Relaxed point defects in Ag2HgSiTe4 (I-42m)

Each is one defect in a periodic cell, named by the atoms that it adds and removes. Nearby atoms may have rearranged, and its site needn't be the most stable one. Unless it was free, the lattice is the bulk crystal's, which may come from another functional.

Co in place of one Ag atom (Ag11CoHg6Si6Te24, charge +2, atomic moments summing to 2 μB), relaxed in r2SCAN+rVV10:
48
Lattice="3.1388 -9.4163 -6.2901 3.1388 9.4163 -6.2901 9.4163 -3.1388 6.2901" pbc="T T T"
Ag 6.274 -3.142 -9.43
Ag 9.437 -0.006 -9.409
Co 6.277 3.126 -9.424
Te 7.628 1.471 -7.946
Te 4.917 4.751 -7.934
Te 7.641 -4.85 -7.755
Te 4.808 -1.473 -7.815
Te 11.158 -1.431 -7.792
Hg 9.405 -3.138 -6.28
Si 6.213 0.023 -6.314
Hg 3.229 9.331 -6.273
Si 6.241 -6.335 -6.226
Te 11.192 -4.806 -4.763
Te 7.665 -1.393 -4.795
Te 11.081 1.421 -4.781
Te 4.823 1.454 -4.762
Te 7.73 -7.712 -4.722
Te 4.745 -4.932 -4.652
Te 14.101 -1.346 -4.678
Te 7.743 4.819 -4.731
Te 4.925 7.613 -4.743
Ag 9.444 -6.213 -3.187
Ag 6.218 -3.132 -3.192
Ag 12.626 -3.098 -3.151
Ag 3.139 -0.004 -3.143
Ag 9.362 0.002 -3.142
Ag 12.541 3.062 -3.145
Ag 6.222 3.175 -3.117
Ag 9.441 6.274 -3.112
Te 10.846 -7.958 -1.557
Te 7.974 -4.539 -1.589
Te 10.813 -1.73 -1.586
Te 4.587 -1.688 -1.528
Te 1.686 1.7 -1.533
Te 7.972 1.745 -1.548
Te 10.898 4.565 -1.53
Si 9.445 -9.383 0.022
Hg 6.283 -6.255 -0.041
Hg 12.474 -6.245 0.037
Si 3.207 -3.205 -0.025
Si 9.398 -3.136 -0.003
Hg 6.321 0.009 0.019
Hg 12.517 -0.039 -0.045
Si 9.441 3.143 -0.004
Te 7.997 -1.712 1.549
Te 10.879 1.701 1.505
Te 10.799 -4.544 1.575
Ag 9.425 0.021 3.141

Co in place of one Ag atom (Ag11CoHg6Si6Te24, charge +4, atomic moments summing to 3.3 μB), relaxed in r2SCAN+rVV10:
48
Lattice="3.1388 -9.4163 -6.2901 3.1388 9.4163 -6.2901 9.4163 -3.1388 6.2901" pbc="T T T"
Ag 6.269 -3.157 -9.406
Ag 9.407 -0.018 -9.422
Co 6.281 3.136 -9.425
Te 7.639 1.494 -7.952
Te 4.93 4.764 -7.938
Te 7.667 -4.855 -7.759
Te 4.792 -1.478 -7.812
Te 11.161 -1.412 -7.805
Hg 9.432 -3.124 -6.291
Si 6.232 0.034 -6.326
Hg 3.227 9.338 -6.269
Si 6.235 -6.325 -6.225
Te 11.175 -4.815 -4.765
Te 7.658 -1.41 -4.81
Te 11.076 1.426 -4.781
Te 4.815 1.454 -4.776
Te 7.712 -7.709 -4.703
Te 14.107 -1.353 -4.653
Te 7.757 4.825 -4.726
Te 4.908 7.609 -4.736
Te 4.739 -4.928 -4.644
Ag 9.459 -6.25 -3.176
Ag 6.223 -3.129 -3.18
Ag 12.611 -3.115 -3.156
Ag 9.337 0.007 -3.166
Ag 12.542 3.069 -3.155
Ag 3.135 0.016 -3.139
Ag 6.241 3.162 -3.139
Ag 9.445 6.27 -3.089
Te 7.981 -4.555 -1.597
Te 10.832 -1.699 -1.609
Te 10.868 -7.968 -1.539
Te 4.592 -1.677 -1.53
Te 1.67 1.706 -1.526
Te 7.957 1.724 -1.535
Te 10.905 4.562 -1.523
Hg 12.521 -0.019 -0.055
Si 9.458 -9.395 0.046
Hg 6.296 -6.249 -0.047
Hg 12.477 -6.243 0.05
Si 3.207 -3.198 -0.024
Si 9.414 -3.128 -0.027
Hg 6.296 0.011 0.037
Si 9.44 3.142 -0.002
Te 7.984 -1.731 1.541
Te 10.872 1.693 1.519
Te 10.801 -4.545 1.572
Ag 9.401 0.003 3.121

Co in place of one Ag atom (Ag11CoHg6Si6Te24, atomic moments summing to 1.9 μB), relaxed in r2SCAN+rVV10:
48
Lattice="3.1388 -9.4163 -6.2901 3.1388 9.4163 -6.2901 9.4163 -3.1388 6.2901" pbc="T T T"
Hg 6.248 0.038 -12.486
Ag 6.291 -3.126 -9.433
Ag 9.399 -0.006 -9.408
Te 7.562 1.47 -7.963
Te 4.923 4.704 -7.976
Te 7.658 -4.858 -7.781
Te 4.821 -1.462 -7.815
Te 11.154 -1.419 -7.787
Si 6.262 -6.335 -6.258
Hg 9.415 -3.152 -6.284
Si 6.238 0.001 -6.3
Si 6.29 6.196 -6.337
Si 12.595 0.004 -6.222
Te 7.7 -1.407 -4.775
Te 11.094 1.447 -4.783
Te 4.837 1.451 -4.77
Te 7.733 4.831 -4.765
Te 4.888 7.646 -4.787
Te 7.727 -7.726 -4.733
Te 4.806 -4.899 -4.705
Te 11.164 -4.834 -4.748
Te 14.081 -1.314 -4.554
Co 3.237 -6.22 -3.16
Ag 6.245 -3.121 -3.186
Ag 3.148 0.011 -3.151
Ag 9.442 -6.26 -3.147
Ag 12.585 -3.116 -3.138
Ag 9.413 0.007 -3.147
Ag 12.566 3.089 -3.126
Ag 6.248 3.173 -3.138
Ag 9.427 6.272 -3.113
Te 7.977 -4.551 -1.575
Te 7.982 1.735 -1.556
Te 10.842 -7.996 -1.52
Te 4.555 -1.717 -1.536
Te 10.817 -1.73 -1.547
Te 1.689 1.692 -1.529
Te 10.887 4.568 -1.509
Hg 6.235 -6.308 -0.106
Hg 12.542 0.022 -0.064
Hg 12.53 -6.274 0.026
Si 9.399 -3.151 0
Hg 6.303 -0.012 -0.017
Si 9.424 3.14 0.002
Te 7.993 -1.719 1.544
Te 10.856 1.718 1.526
Te 10.82 -4.555 1.559
Ag 9.421 0.012 3.145

Co in place of one Ag atom (Ag11CoHg6Si6Te24, charge -2), relaxed in r2SCAN+rVV10:
48
Lattice="3.1388 -9.4163 -6.2901 3.1388 9.4163 -6.2901 9.4163 -3.1388 6.2901" pbc="T T T"
Ag 6.297 -3.129 -9.433
Ag 9.368 -0.026 -9.428
Co 6.274 3.149 -9.418
Te 7.55 1.574 -8.122
Te 4.959 4.697 -8.135
Te 7.657 -4.88 -7.789
Te 4.83 -1.457 -7.816
Te 11.122 -1.44 -7.814
Si 6.309 0.047 -6.386
Hg 9.327 3.007 -6.419
Hg 3.229 3.261 -6.396
Si 6.231 6.204 -6.384
Hg 9.42 -3.172 -6.305
Si 6.204 -6.282 -6.211
Hg 3.235 -3.263 -6.215
Hg 15.583 -3.05 -6.156
Si 12.599 -0.078 -6.193
Te 7.697 -1.437 -4.812
Te 4.855 1.437 -4.823
Te 11.118 1.407 -4.782
Te 7.698 4.834 -4.832
Te 4.837 7.674 -4.825
Te 7.709 -7.72 -4.74
Te 11.146 -4.846 -4.735
Te 4.681 -5.01 -4.501
Te 14.151 -1.285 -4.475
Ag 6.248 -3.162 -3.209
Ag 3.149 0.027 -3.172
Ag 9.399 -0.023 -3.171
Ag 6.244 3.166 -3.184
Ag 9.374 6.251 -3.157
Ag 9.434 -6.293 -3.115
Ag 12.582 -3.106 -3.127
Ag 12.534 3.134 -3.143
Te 7.967 -4.561 -1.55
Te 4.557 -1.719 -1.561
Te 7.974 1.73 -1.568
Te 10.828 -8.032 -1.481
Te 10.839 -1.704 -1.52
Te 1.693 1.686 -1.51
Te 10.829 4.56 -1.517
Si 9.414 -3.154 -0.009
Hg 6.275 -0.003 -0.032
Si 9.404 3.135 0.005
Te 10.843 -4.573 1.52
Te 7.985 -1.728 1.536
Te 10.827 1.72 1.529
Ag 9.411 -0.006 3.163

Co in place of one Ag atom (Ag11CoHg6Si6Te24, charge -1, atomic moments summing to 1.3 μB), relaxed in r2SCAN+rVV10:
48
Lattice="3.1388 -9.4163 -6.2901 3.1388 9.4163 -6.2901 9.4163 -3.1388 6.2901" pbc="T T T"
Hg 6.214 0.016 -12.409
Ag 6.288 -3.13 -9.424
Ag 9.378 -0.009 -9.387
Te 7.546 1.515 -8.016
Te 4.963 4.711 -8.014
Te 7.65 -4.872 -7.772
Te 4.829 -1.445 -7.826
Te 11.135 -1.423 -7.785
Hg 9.333 3.069 -6.37
Hg 9.413 -3.165 -6.308
Si 6.255 0.037 -6.339
Si 6.242 -6.338 -6.232
Hg 3.155 -3.153 -6.21
Si 12.584 0.006 -6.218
Te 7.721 -1.37 -4.806
Te 4.834 1.444 -4.779
Te 11.112 1.449 -4.774
Te 7.712 4.842 -4.782
Te 4.879 7.641 -4.783
Te 7.708 -7.741 -4.727
Te 11.132 -4.866 -4.74
Te 4.847 -4.894 -4.635
Te 14.029 -1.322 -4.557
Co 3.201 -6.233 -3.243
Ag 6.317 -3.072 -3.167
Ag 6.234 3.183 -3.153
Ag 9.42 -6.293 -3.108
Ag 12.535 -3.142 -3.129
Ag 3.127 0.039 -3.133
Ag 9.429 0.014 -3.128
Ag 12.576 3.112 -3.108
Ag 9.401 6.271 -3.12
Te 4.558 -1.704 -1.554
Te 7.976 1.747 -1.566
Te 10.854 -8.01 -1.493
Te 7.975 -4.555 -1.549
Te 10.826 -1.713 -1.517
Te 1.662 1.691 -1.49
Te 10.855 4.565 -1.514
Si 3.15 -3.199 -0.061
Hg 12.594 0.067 -0.091
Si 9.394 -3.149 0.014
Hg 6.304 0 -0.008
Si 9.418 3.138 0
Te 7.981 -1.722 1.548
Te 10.852 1.712 1.523
Te 10.818 -4.541 1.561
Ag 9.422 0.003 3.142

Co in place of one Ag atom (Ag11CoHg6Si6Te24, charge +1, atomic moments summing to 2.7 μB), relaxed in r2SCAN+rVV10:
48
Lattice="3.1388 -9.4163 -6.2901 3.1388 9.4163 -6.2901 9.4163 -3.1388 6.2901" pbc="T T T"
Ag 6.277 -3.143 -9.431
Ag 9.43 -0.007 -9.412
Co 6.275 3.123 -9.419
Te 7.62 1.463 -7.936
Te 4.921 4.762 -7.933
Te 4.814 -1.471 -7.816
Te 11.159 -1.431 -7.789
Te 7.627 -4.856 -7.746
Hg 9.405 -3.15 -6.288
Si 6.209 0.012 -6.307
Si 6.247 -6.345 -6.223
Te 11.196 -4.81 -4.758
Te 7.674 -1.394 -4.793
Te 11.072 1.423 -4.777
Te 4.831 1.456 -4.762
Te 4.91 7.619 -4.75
Te 7.737 -7.721 -4.72
Te 14.088 -1.35 -4.669
Te 7.733 4.814 -4.737
Te 4.752 -4.942 -4.646
Ag 9.453 -6.218 -3.181
Ag 6.223 -3.124 -3.196
Ag 12.543 3.075 -3.153
Ag 12.613 -3.101 -3.139
Ag 3.139 0.013 -3.147
Ag 9.368 0.001 -3.135
Ag 6.216 3.182 -3.112
Ag 9.442 6.266 -3.115
Te 7.982 -4.534 -1.594
Te 10.805 -1.735 -1.575
Te 7.975 1.753 -1.551
Te 10.84 -7.972 -1.547
Te 4.573 -1.69 -1.535
Te 1.69 1.71 -1.533
Te 10.894 4.558 -1.52
Hg 6.29 -6.242 -0.056
Hg 12.526 -0.038 -0.058
Si 9.442 -9.376 0.028
Hg 12.487 -6.257 0.029
Si 3.211 -3.189 -0.023
Si 9.397 -3.142 -0.001
Hg 0.085 -0.059 0.008
Hg 6.324 0.001 -0.002
Si 9.436 3.135 0.002
Te 7.995 -1.713 1.547
Te 10.885 1.7 1.504
Te 10.811 -4.545 1.569
Ag 9.424 0.029 3.132
